Relaxed structures from a DFT study of interstitial H next to interstitial O in SiC (P63mc); 4H polytype

They can include metastable forms, forms that only their symmetry keeps from distorting, and reference structures, such as a clean host or a free molecule. Many lattices were held, and may come from another functional. Learned potentials proposed many of the starting structures, and made any amorphous part.

A supercell with the defect (48 C, 1 H, 1 O and 48 Si atoms, charge -1), relaxed in r2SCAN:
98
Lattice="9.2337 5.3311 0 -9.2337 5.3311 0 0 5.3311 10.0772" pbc="T T T"
Si -1.532 2.66 0.006
Si -3.067 5.332 0.009
Si 0.003 5.338 0.005
Si 3.081 5.344 0.003
Si 6.15 5.323 0.011
Si -1.54 7.992 0.005
Si 1.539 8 0.001
Si 4.621 7.994 0.011
C 0.341 10.853 1.756
C -1.518 2.656 1.894
C 1.599 2.755 1.876
C -6.05 5.339 1.879
C -3.054 5.317 1.896
C 0.009 5.344 1.897
C 3.075 5.358 1.89
C 6.077 5.353 1.864
C -1.551 7.921 1.859
C -4.66 7.976 1.852
C 1.54 8.016 1.891
C 4.63 7.998 1.9
Si 0.095 1.884 2.488
Si -4.564 4.436 2.521
Si -1.526 4.445 2.523
Si 4.603 4.419 2.534
Si 1.559 4.493 2.521
Si -6.147 7.114 2.506
Si -3.102 7.114 2.535
Si -0.013 7.128 2.526
Si 3.087 7.115 2.521
Si 6.168 7.085 2.526
Si 1.681 9.796 2.487
Si -1.98 9.518 2.739
O -0.575 10.345 2.697
H -3.22 8.799 3.21
C -1.545 4.43 4.42
C 1.519 4.445 4.419
C -3.106 7.049 4.447
C -6.168 7.101 4.407
C -0.021 7.11 4.427
C 3.065 7.105 4.417
C 6.149 7.085 4.427
C -4.68 9.775 4.444
C 1.541 9.775 4.381
C 4.609 9.754 4.418
C 0.005 12.437 4.385
C -1.669 9.695 4.609
Si -0.014 5.331 5.042
Si -7.704 7.991 5.035
Si -4.636 7.986 5.048
Si 1.525 8.007 5.023
Si 4.609 7.984 5.038
Si 7.695 7.979 5.027
Si -0.06 10.626 4.958
Si 3.066 10.659 5.03
Si -3.092 5.297 5.055
Si 3.045 5.333 5.052
Si -1.583 7.947 5.114
Si -3.14 10.646 5.111
C -0.005 5.329 6.935
C -4.625 7.993 6.936
C 1.532 8.006 6.914
C 4.608 7.992 6.927
C 6.148 10.644 6.942
C -6.168 10.664 6.936
C -0.006 10.658 6.898
C 3.072 10.665 6.917
C -1.542 13.318 6.92
C 1.535 13.326 6.924
C -1.549 7.963 6.985
C -3.109 10.667 6.977
Si 1.54 6.233 7.548
Si 3.073 8.894 7.546
Si 1.524 11.545 7.545
Si -1.55 6.199 7.585
Si -6.164 8.886 7.562
Si -3.088 8.88 7.58
Si -0.008 8.89 7.554
Si 6.151 8.872 7.563
Si -1.54 11.54 7.553
Si 4.609 11.547 7.56
Si -4.631 11.555 7.577
Si -0.005 14.209 7.553
C 1.573 6.248 9.431
C 3.085 8.905 9.434
C -1.532 11.549 9.445
C 1.539 11.557 9.447
C 4.618 11.556 9.448
C 0 14.219 9.449
C -1.539 6.207 9.47
C -6.154 8.89 9.458
C -3.077 8.883 9.468
C 0.003 8.891 9.454
C 6.154 8.879 9.454
C -4.607 11.555 9.454
Si 0.038 5.35 10.02
Si 1.557 8.024 10.068
Si 4.608 7.995 10.071
Si -6.13 10.67 10.074

A supercell with the defect (48 C, 1 H, 1 O and 48 Si atoms, charge -1), relaxed in HSE06:
98
Lattice="9.2337 5.3311 0 -9.2337 5.3311 0 0 5.3311 10.0772" pbc="T T T"
Si -1.533 2.66 0.005
Si -3.067 5.332 0.008
Si 0.003 5.338 0.004
Si 3.081 5.344 0.003
Si 6.149 5.323 0.011
Si -1.54 7.991 0.005
Si 1.538 8.001 0
Si 4.621 7.994 0.01
C 0.335 10.85 1.761
C -1.518 2.657 1.894
C 1.599 2.756 1.876
C -6.05 5.339 1.878
C -3.054 5.316 1.895
C 0.009 5.343 1.897
C 3.075 5.358 1.89
C 6.076 5.352 1.866
C -1.553 7.921 1.861
C -4.658 7.976 1.854
C 1.54 8.015 1.891
C 4.629 7.998 1.9
Si 0.095 1.884 2.489
Si -4.563 4.436 2.521
Si -1.526 4.445 2.522
Si 4.601 4.42 2.534
Si 1.559 4.493 2.521
Si -6.147 7.114 2.507
Si -3.102 7.112 2.535
Si -0.013 7.127 2.526
Si 3.087 7.116 2.521
Si 6.167 7.085 2.526
Si 1.681 9.797 2.487
Si -1.979 9.518 2.743
O -0.574 10.346 2.693
H -3.219 8.8 3.228
C -1.545 4.43 4.42
C 1.519 4.444 4.419
C -3.105 7.048 4.446
C -6.168 7.101 4.407
C -0.021 7.11 4.428
C 3.065 7.105 4.417
C 6.149 7.086 4.427
C -4.681 9.775 4.442
C 1.541 9.775 4.381
C 4.608 9.754 4.418
C 0.005 12.437 4.385
C -1.666 9.696 4.61
Si -0.014 5.331 5.042
Si -7.704 7.99 5.034
Si -4.635 7.986 5.046
Si 1.525 8.007 5.023
Si 4.609 7.984 5.037
Si 7.695 7.979 5.027
Si -0.06 10.626 4.957
Si 3.067 10.659 5.03
Si -3.092 5.297 5.055
Si 3.045 5.334 5.051
Si -1.583 7.946 5.112
Si -3.14 10.646 5.109
C -0.005 5.329 6.936
C -4.625 7.993 6.935
C 1.532 8.006 6.914
C 4.608 7.992 6.927
C 6.148 10.644 6.942
C -6.168 10.664 6.936
C -0.006 10.658 6.897
C 3.072 10.665 6.917
C -1.541 13.318 6.92
C 1.535 13.326 6.924
C -1.549 7.962 6.984
C -3.109 10.667 6.977
Si 1.54 6.233 7.548
Si 3.073 8.894 7.546
Si 1.524 11.545 7.545
Si -1.55 6.199 7.585
Si -6.164 8.886 7.562
Si -3.088 8.88 7.578
Si -0.008 8.89 7.553
Si 6.151 8.872 7.563
Si -1.54 11.54 7.552
Si 4.609 11.548 7.559
Si -4.632 11.555 7.577
Si -0.005 14.209 7.554
C 1.573 6.248 9.431
C 3.085 8.905 9.434
C -1.532 11.549 9.444
C 1.539 11.557 9.447
C 4.618 11.556 9.447
C 0 14.22 9.449
C -1.539 6.207 9.471
C -6.154 8.89 9.458
C -3.077 8.883 9.467
C 0.003 8.892 9.454
C 6.154 8.879 9.454
C -4.607 11.556 9.454
Si 0.038 5.35 10.02
Si 1.557 8.024 10.068
Si 4.608 7.996 10.071
Si -6.131 10.67 10.073

A supercell with the defect (48 C, 1 H, 1 O and 48 Si atoms, charge -1), relaxed in PBEsol:
98
Lattice="9.2337 5.3311 0 -9.2337 5.3311 0 0 5.3311 10.0772" pbc="T T T"
Si -1.533 2.66 0.004
Si -3.066 5.332 0.006
Si 0.004 5.338 0.004
Si 3.081 5.344 0.001
Si 6.15 5.322 0.009
Si -1.54 7.991 0.003
Si 1.538 8 0
Si 4.621 7.994 0.011
C 0.338 10.85 1.763
C -1.518 2.657 1.894
C 1.602 2.759 1.875
C -6.045 5.34 1.878
C -3.05 5.315 1.893
C 0.009 5.345 1.897
C 3.076 5.361 1.888
C 6.078 5.352 1.865
C -1.551 7.923 1.86
C -4.658 7.977 1.854
C 1.539 8.014 1.891
C 4.631 7.998 1.9
Si 0.097 1.891 2.49
Si -4.56 4.435 2.522
Si -1.524 4.444 2.522
Si 4.597 4.421 2.532
Si 1.559 4.497 2.522
Si -6.148 7.114 2.507
Si -3.103 7.107 2.533
Si -0.012 7.128 2.527
Si 3.088 7.117 2.521
Si 6.169 7.086 2.526
Si 1.688 9.793 2.488
Si -1.985 9.515 2.745
O -0.565 10.35 2.717
H -3.237 8.79 3.244
C -1.545 4.43 4.419
C 1.519 4.445 4.419
C -3.106 7.047 4.443
C -6.169 7.101 4.406
C -0.02 7.11 4.427
C 3.065 7.105 4.417
C 6.15 7.086 4.426
C -4.682 9.776 4.441
C 1.543 9.775 4.38
C 4.608 9.754 4.417
C 0.006 12.438 4.384
C -1.671 9.693 4.613
Si -0.061 10.625 4.948
Si -0.015 5.331 5.042
Si -7.704 7.991 5.034
Si -4.635 7.986 5.045
Si 1.526 8.007 5.023
Si 4.609 7.984 5.037
Si 7.696 7.979 5.027
Si 3.067 10.659 5.03
Si -3.092 5.295 5.055
Si 3.043 5.335 5.053
Si -1.583 7.941 5.113
Si -3.145 10.648 5.11
C -0.005 5.329 6.936
C -4.625 7.994 6.934
C 1.532 8.006 6.914
C 4.608 7.992 6.926
C 6.148 10.644 6.942
C -6.168 10.665 6.937
C -0.006 10.658 6.89
C 3.072 10.666 6.917
C -1.541 13.318 6.919
C 1.536 13.326 6.924
C -1.548 7.962 6.985
C -3.11 10.668 6.978
Si 1.539 6.234 7.55
Si 3.073 8.894 7.545
Si -1.539 11.54 7.55
Si 1.523 11.545 7.543
Si -1.55 6.197 7.586
Si -6.164 8.886 7.562
Si -3.088 8.881 7.577
Si -0.009 8.892 7.552
Si 6.15 8.871 7.562
Si 4.609 11.548 7.559
Si -4.633 11.557 7.578
Si -0.005 14.209 7.553
C 1.572 6.248 9.434
C 3.085 8.906 9.433
C -1.531 11.549 9.443
C 1.539 11.556 9.445
C 4.618 11.556 9.447
C -0.001 14.219 9.448
C -1.54 6.207 9.471
C -6.154 8.889 9.458
C -3.077 8.883 9.467
C 0.002 8.892 9.453
C 6.154 8.879 9.453
C -4.607 11.556 9.454
Si 0.035 5.348 10.022
Si 1.557 8.025 10.068
Si 4.608 7.996 10.07
Si -6.131 10.67 10.074

A supercell with the defect (48 C, 1 H, 1 O and 48 Si atoms, charge -1), relaxed in RPBE:
98
Lattice="9.2337 5.3311 0 -9.2337 5.3311 0 0 5.3311 10.0772" pbc="T T T"
Si -1.533 2.66 0.005
Si -3.066 5.332 0.007
Si 0.004 5.338 0.004
Si 3.081 5.344 0.002
Si 6.149 5.322 0.009
Si -1.54 7.991 0.003
Si 1.538 8 0
Si 4.621 7.994 0.011
C 0.345 10.854 1.754
C -1.519 2.656 1.895
C 1.602 2.759 1.875
C -6.045 5.34 1.878
C -3.051 5.316 1.894
C 0.009 5.344 1.897
C 3.076 5.361 1.889
C 6.077 5.352 1.864
C -1.551 7.921 1.859
C -4.659 7.976 1.853
C 1.539 8.015 1.892
C 4.63 7.998 1.901
Si 0.096 1.889 2.49
Si -4.56 4.434 2.522
Si -1.524 4.444 2.523
Si 4.597 4.421 2.533
Si 1.559 4.496 2.522
Si -6.148 7.113 2.507
Si -3.104 7.108 2.533
Si -0.012 7.127 2.527
Si 3.087 7.117 2.521
Si 6.168 7.086 2.526
Si 1.686 9.794 2.488
Si -1.988 9.513 2.745
O -0.568 10.35 2.712
H -3.233 8.792 3.234
C -1.545 4.429 4.42
C 1.518 4.445 4.419
C -3.106 7.046 4.445
C -6.168 7.101 4.406
C -0.021 7.11 4.427
C 3.064 7.105 4.417
C 6.15 7.085 4.426
C -4.683 9.776 4.442
C 1.542 9.775 4.382
C 4.608 9.753 4.417
C 0.006 12.438 4.386
C -1.669 9.694 4.615
Si -0.015 5.331 5.042
Si -7.703 7.992 5.035
Si -4.635 7.987 5.046
Si 1.525 8.008 5.023
Si 4.609 7.983 5.037
Si 7.696 7.979 5.027
Si -0.06 10.626 4.954
Si 3.067 10.659 5.03
Si -3.092 5.294 5.055
Si 3.042 5.335 5.053
Si -1.583 7.942 5.113
Si -3.145 10.648 5.11
C -0.005 5.329 6.936
C -4.625 7.994 6.935
C 1.532 8.007 6.913
C 4.608 7.992 6.926
C 6.148 10.644 6.942
C -6.168 10.664 6.937
C -0.005 10.658 6.893
C 3.072 10.666 6.917
C -1.542 13.318 6.919
C 1.536 13.326 6.924
C -1.548 7.962 6.986
C -3.11 10.668 6.978
Si 1.54 6.234 7.548
Si 3.073 8.894 7.545
Si 1.523 11.545 7.544
Si -1.55 6.197 7.586
Si -6.164 8.886 7.562
Si -3.088 8.881 7.578
Si -0.008 8.892 7.553
Si 6.15 8.871 7.562
Si -1.539 11.54 7.551
Si 4.609 11.548 7.559
Si -4.633 11.556 7.578
Si -0.005 14.209 7.553
C 1.574 6.249 9.431
C 3.085 8.906 9.433
C -1.531 11.549 9.443
C 1.539 11.557 9.446
C 4.618 11.556 9.447
C -0.001 14.219 9.448
C -1.54 6.207 9.471
C -6.154 8.889 9.458
C -3.077 8.883 9.467
C 0.003 8.892 9.453
C 6.154 8.879 9.453
C -4.607 11.556 9.454
Si 0.037 5.349 10.017
Si 1.557 8.025 10.068
Si 4.607 7.996 10.07
Si -6.131 10.67 10.074
